Relaxed crystal structures

Au2MoS4 (P63/mmc), relaxed in r2SCAN+rVV10:
{"group": "P6_3/mmc", "cell": {"a": 3.339, "c": 27.613}, "sites": [["Au", "4f", "1/3", "2/3", 0.0328], ["Mo", "2b", 0, 0, 0.25], ["S", "4e", 0, 0, 0.087], ["S", "4f", "1/3", "2/3", 0.1955]]}

AuS (C2/m), no spin, relaxed in r2SCAN+rVV10:
{"group": "C2/m", "cell": {"a": 8.186, "b": 3.503, "c": 6.198, "beta": 103.95}, "sites": [["Au", "2a", 0, 0, 0], ["Au", "2d", 0, 0.5, 0.5], ["S", "4i", 0.1454, 0, 0.7253]]}

Au2MoS4 (I-4), relaxed in r2SCAN+rVV10:
{"group": "I-4", "cell": {"a": 5.559, "c": 10.802}, "sites": [["Mo", "2a", 0, 0, 0], ["Au", "4f", 0, 0.5, 0.1201], ["S", "8g", 0.269, 0.18, 0.1226]]}

Au2MoS4 (Pm), relaxed in r2SCAN+rVV10:
{"group": "Pm", "cell": {"a": 5.564, "b": 3.334, "c": 16.043, "beta": 91.96}, "sites": [["Mo", "1a", 0, 0, 0], ["Mo", "1b", 0.4999, 0.5, 0.0008], ["S", "1a", 0.3443, 0, 0.0961], ["S", "1a", 0.3274, 0, 0.906], ["S", "1b", 0.8447, 0.5, 0.0949], ["S", "1b", 0.8242, 0.5, 0.9048], ["S", "1a", -0.0149, 0, 0.2755], ["Au", "1a", 0.6625, 0, 0.3612], ["Au", "1b", 0.162, 0.5, 0.3609], ["S", "1a", 0.3387, 0, 0.4467], ["S", "1b", 0.838, 0.5, 0.557], ["Au", "1b", 0.5147, 0.5, 0.6427], ["Au", "1a", 0.0147, 0, 0.6428], ["S", "1b", 0.1917, 0.5, 0.7282]]}

AuS (C2/m), no spin, relaxed in r2SCAN+rVV10:
{"group": "C2/m", "cell": {"a": 12.141, "b": 3.516, "c": 9.709, "beta": 124.13}, "sites": [["Au", "4i", 0.1367, 0, 0.9861], ["Au", "4i", 0.1401, 0.5, 0.2919], ["S", "4i", 0.2638, 0, 0.2754], ["S", "4i", 0.0133, 0, 0.3022]]}

Au2MoS4 (C2/m), relaxed in r2SCAN+rVV10:
{"group": "C2/m", "cell": {"a": 16.237, "b": 3.328, "c": 31.755, "beta": 96.36}, "sites": [["Au", "4i", 0.0127, 0, 0.0579], ["Au", "4i", 0.1448, 0.5, 0.9989], ["S", "4i", 0.1544, 0, 0.0517], ["S", "4i", 0.1318, 0, 0.946], ["Au", "4i", 0.0842, 0.5, 0.2546], ["Au", "4i", 0.0595, 0.5, 0.1428], ["Au", "4i", 0.2177, 0, 0.1997], ["Au", "4i", 0.9258, 0, 0.2005], ["S", "4i", 0.2267, 0.5, 0.2528], ["S", "4i", 0.9171, 0.5, 0.1478], ["S", "4i", 0.204, 0.5, 0.1468], ["S", "4i", 0.9404, 0.5, 0.2534], ["S", "4i", 0.0773, 0.5, 0.3538], ["S", "4i", 0.4103, 0.5, 0.3533], ["S", "4i", 0.7436, 0.5, 0.3534], ["Mo", "4i", 0.2, 0.5, 0.4023], ["Mo", "4i", 0.5332, 0.5, 0.4023], ["Mo", "4i", 0.8666, 0.5, 0.4021], ["S", "4i", 0.0982, 0.5, 0.451], ["S", "4i", 0.4314, 0.5, 0.4509], ["S", "4i", 0.765, 0.5, 0.4509]]}

Au2MoS4 (P-1), relaxed in r2SCAN+rVV10:
{"group": "P-1", "cell": {"a": 13.424, "b": 3.321, "c": 32.608, "alpha": 86.85, "beta": 87.51, "gamma": 84.73}, "sites": [["Au", "1a", 0, 0, 0], ["Au", "1d", 0.5, 0, 0], ["Au", "2i", 0.25, 0.4999, -0.0001], ["S", "2i", 0.8445, 0.9521, 0.0326], ["S", "2i", 0.3444, 0.952, 0.0325], ["Au", "2i", 0.9296, 0.3586, 0.118], ["Au", "2i", 0.4297, 0.3594, 0.1178], ["Au", "2i", 0.1795, 0.8595, 0.1178], ["Au", "2i", 0.6798, 0.8583, 0.1181], ["S", "2i", 0.7742, 0.3103, 0.1506], ["S", "2i", 0.2741, 0.3117, 0.1502], ["S", "2i", 0.0849, 0.4074, 0.0854], ["S", "2i", 0.5855, 0.4065, 0.0855], ["Au", "2i", 0.8593, 0.7198, 0.2369], ["Au", "2i", 0.3604, 0.7189, 0.2357], ["Au", "2i", 0.1101, 0.1977, 0.2361], ["Au", "2i", 0.6093, 0.2418, 0.2363], ["S", "2i", 0.703, 0.6948, 0.2685], ["S", "2i", 0.2057, 0.6489, 0.2675], ["S", "2i", 0.0145, 0.7476, 0.2045], ["S", "2i", 0.5151, 0.7893, 0.2039], ["S", "2i", 0.9439, 0.6101, 0.3574], ["S", "2i", 0.1422, 1.0163, 0.358], ["S", "2i", 0.3437, 0.4104, 0.357], ["S", "2i", 0.5436, 0.8092, 0.357], ["S", "2i", 0.7443, 0.2047, 0.3576], ["Mo", "2i", 0.074, 0.52, 0.4054], ["Mo", "2i", 0.2741, 0.9181, 0.4046], ["Mo", "2i", 0.4742, 0.3163, 0.4046], ["Mo", "2i", 0.6742, 0.7134, 0.4047], ["Mo", "2i", 0.8743, 0.1158, 0.405], ["S", "2i", 0.9343, 0.5625, 0.4526], ["S", "2i", 0.1353, 0.965, 0.4527], ["S", "2i", 0.3348, 0.363, 0.452], ["S", "2i", 0.5345, 0.7614, 0.4521], ["S", "2i", 0.7343, 0.1594, 0.4523]]}

AuS (C2/m), no spin, relaxed in r2SCAN+rVV10:
{"group": "C2/m", "cell": {"a": 8.902, "b": 6.78, "c": 4.563, "beta": 142.54}, "sites": [["Au", "4e", 0.25, 0.25, 0], ["S", "4i", 0.1948, 0, 0.2584]]}

Au2MoS4 (P21/m), relaxed in r2SCAN+rVV10:
{"group": "P2_1/m", "cell": {"a": 5.678, "b": 6.347, "c": 32.57, "beta": 94.19}, "sites": [["Au", "4f", 0.0226, 0.002, 0.2809], ["Au", "4f", 0.141, 0.0017, 0.5698], ["Au", "4f", 0.3569, 0.0019, 0.4251], ["Au", "4f", 0.4758, 0.0004, 0.7157], ["Mo", "2e", 0.3726, 0.25, 0.0951], ["Mo", "2e", 0.6286, 0.25, 0.905], ["Mo", "4f", 0.1282, 0.5003, 0.9049], ["S", "2e", 0.1119, 0.25, 0.6216], ["S", "2e", 0.2775, 0.25, 0.858], ["S", "2e", 0.3162, 0.25, 0.9523], ["S", "2e", 0.4293, 0.25, 0.4769], ["S", "2e", 0.5504, 0.25, 0.7669], ["S", "2e", 0.6105, 0.25, 0.3353], ["S", "2e", 0.6841, 0.25, 0.0477], ["S", "2e", 0.724, 0.25, 0.1428], ["S", "2e", 0.7324, 0.25, 0.6255], ["S", "2e", 0.8121, 0.25, 0.4808], ["S", "2e", 0.9326, 0.25, 0.7695], ["S", "2e", 0.9904, 0.25, 0.3326], ["S", "4f", 0.1838, 0.0002, 0.0477], ["S", "4f", 0.2239, 0.0007, 0.1424]]}

Au2MoS4 (P21/m), relaxed in r2SCAN+rVV10:
{"group": "P2_1/m", "cell": {"a": 5.573, "b": 3.332, "c": 31.149, "beta": 92.13}, "sites": [["Au", "2e", 0.1029, 0.25, 0.0725], ["Au", "2e", 0.3971, 0.25, 0.9276], ["Au", "2e", 0.6918, 0.25, 0.7825], ["Au", "2e", 0.8081, 0.25, 0.2174], ["Mo", "2e", 0.6058, 0.25, 0.5989], ["Mo", "2e", 0.8941, 0.25, 0.4017], ["S", "2e", 0.0564, 0.25, 0.8834], ["S", "2e", 0.1482, 0.25, 0.2614], ["S", "2e", 0.4675, 0.25, 0.1733], ["S", "2e", 0.5505, 0.25, 0.3522], ["S", "2e", 0.5682, 0.25, 0.4503], ["S", "2e", 0.7379, 0.25, 0.9717], ["S", "2e", 0.9298, 0.25, 0.5495], ["S", "2e", 0.9528, 0.25, 0.6472]]}
